Relaxed surfaces of MgSnCu4 (F-43m)

Miller indices refer to the conventional cell with roughly a = 7.0 Å. A slab's termination, or an adsorbate's site, needn't be the most stable one. Unless it was free, the lattice is the bulk crystal's, which may come from another functional.

A (111) slab with CO added as an adsorbate (CCu8Mg2OSn2), relaxed in RPBE with the first 6 atoms held:
14
Lattice="5.0664 0 0 -2.5332 4.3876 0 0 0 21.04" pbc="T T F"
Sn 2.533 1.463 6.011
Cu 0 2.925 6.393
Mg 0 0 6.899
Cu -1.261 2.197 8.493
Cu 1.261 2.197 8.493
Cu 0 4.382 8.493
Sn 0 0 10.004
Cu 2.531 1.462 10.606
Mg -0.001 2.925 11.186
Cu 1.269 0.734 12.628
Cu 3.793 0.734 12.628
Cu 2.531 2.92 12.626
C 0 0 14.047
O 2.531 4.385 15.227

A (111) slab with CO added as an adsorbate (CCu8Mg2OSn2), relaxed in RPBE with the first 6 atoms held:
14
Lattice="5.0664 0 0 -2.5332 4.3876 0 0 0 21.04" pbc="T T F"
Cu 1.262 0.728 5.991
Cu 3.805 0.728 5.991
Cu 2.533 2.931 5.991
Mg 0 2.925 7.459
Cu 2.533 1.463 7.97
Sn 0 0 8.493
Cu -1.248 2.204 10.069
Cu 1.248 2.204 10.069
Cu 0 4.366 10.069
Mg 0 0 11.543
Cu 0 2.924 12.295
Sn 2.533 1.463 12.432
C 0 2.925 14.167
O 0 2.924 15.323
